Relaxed surfaces of K2MgSiSe2Te2 (P-421m)

Miller indices refer to the conventional cell with roughly a = 8.2 Å, c = 6.8 Å. A slab's termination, or an adsorbate's site, needn't be the most stable one. Unless it was free, the lattice is the bulk crystal's, which may come from another functional.

A (110) slab (8 K, 4 Mg, 8 Se, 4 Si and 8 Te atoms), relaxed in r2SCAN+rVV10:
32
Lattice="6.8343 0 0 0 11.695 0 0 0 27.255" pbc="T T F"
K 4.84 5.781 8.152
K 2.246 11.612 8.154
Te 6.512 8.85 8.679
Se 3.223 2.948 8.844
Te 0.221 0.963 10.613
Te 0.223 4.921 10.624
Si 1.795 2.95 10.656
Mg 5.051 2.901 10.709
Mg 1.719 8.704 10.701
Se 3.631 6.974 10.798
Si 5.021 8.805 10.754
Se 3.569 10.569 10.842
Se 3.181 2.943 12.497
Te 6.627 8.783 12.711
K 1.762 0.003 13.611
K 5.051 0.002 13.641
K 5.051 5.849 13.614
K 1.762 5.85 13.644
Te 6.627 2.935 14.544
Se 3.181 8.79 14.758
Se 3.569 4.721 16.413
Se 3.631 1.126 16.458
Si 5.021 2.958 16.501
Mg 5.051 8.749 16.546
Mg 1.719 2.857 16.554
Te 0.221 6.81 16.642
Si 1.795 8.797 16.599
Te 0.223 10.769 16.631
Se 3.223 8.795 18.411
Te 6.512 3.003 18.577
K 2.246 5.764 19.101
K 4.84 11.629 19.103

A (100) slab (8 K, 4 Mg, 8 Se, 4 Si and 8 Te atoms), relaxed in r2SCAN+rVV10:
32
Lattice="6.8343 0 0 0 8.2696 0 0 0 30.7747" pbc="T T F"
Te 0.269 2.726 7.665
Se 3.184 5.512 7.949
Mg 5.048 4.087 9.047
Si 1.794 4.131 9.121
K 5.089 8.203 9.209
K 1.786 0.012 9.374
Se 3.211 2.822 10.41
Te 0.165 5.502 10.524
Te 6.626 1.399 11.938
Se 3.632 7.001 12.06
K 1.783 4.149 13.271
K 5.039 4.147 13.267
Mg 1.79 0.016 13.38
Si 5.046 0.007 13.354
Se 3.652 1.312 14.641
Te 6.621 6.86 14.747
Te 0.213 2.725 16.028
Se 3.182 5.447 16.134
Si 1.788 4.142 17.421
Mg 5.044 4.151 17.395
K 1.795 0.012 17.508
K 5.052 0.015 17.504
Se 3.202 2.866 18.715
Te 0.208 5.534 18.836
Te 6.669 1.367 20.251
Se 3.624 6.957 20.365
K 5.049 4.147 21.4
K 1.745 4.068 21.566
Mg 1.786 8.222 21.728
Si 5.04 8.266 21.653
Se 3.65 1.377 22.826
Te 6.566 6.861 23.11

A (110) slab (12 K, 6 Mg, 12 Se, 6 Si and 12 Te atoms), relaxed in r2SCAN+rVV10 with the first 22 atoms held:
48
Lattice="6.8343 0 0 0 11.695 0 0 0 33.1026" pbc="T T F"
Te 6.633 8.771 12.691
K 1.788 0 13.628
K 5.046 0 13.628
K 1.788 5.848 13.628
K 5.046 5.848 13.628
Te 6.633 2.924 14.564
Se 3.186 8.771 14.727
Se 3.648 1.099 16.551
Mg 1.796 2.924 16.551
Si 5.056 2.924 16.551
Se 3.648 4.748 16.551
Te 0.201 6.784 16.551
Si 1.779 8.771 16.551
Mg 5.038 8.771 16.551
Te 0.201 10.758 16.551
Se 3.186 8.771 18.376
Te 6.633 2.924 18.538
K 1.788 0 19.475
K 5.046 0 19.475
K 1.788 5.848 19.475
K 5.046 5.848 19.475
Te 6.633 8.771 20.412
K 4.858 5.768 8.149
K 2.238 11.618 8.149
Te 6.522 8.845 8.661
Se 3.235 2.941 8.863
Te 0.233 0.957 10.63
Te 0.233 4.917 10.632
Si 1.804 2.946 10.671
Mg 5.066 2.898 10.725
Mg 1.726 8.7 10.686
Si 5.028 8.799 10.736
Se 3.638 6.968 10.779
Se 3.577 10.562 10.823
Se 3.194 2.941 12.514
Se 3.194 2.941 20.588
Se 3.638 6.968 22.324
Se 3.577 10.562 22.279
Si 1.804 2.946 22.431
Mg 5.066 2.898 22.378
Mg 1.726 8.7 22.417
Si 5.028 8.799 22.367
Te 0.233 0.957 22.473
Te 0.233 4.917 22.47
Se 3.235 2.941 24.239
Te 6.522 8.845 24.441
K 4.858 5.768 24.953
K 2.238 11.618 24.953
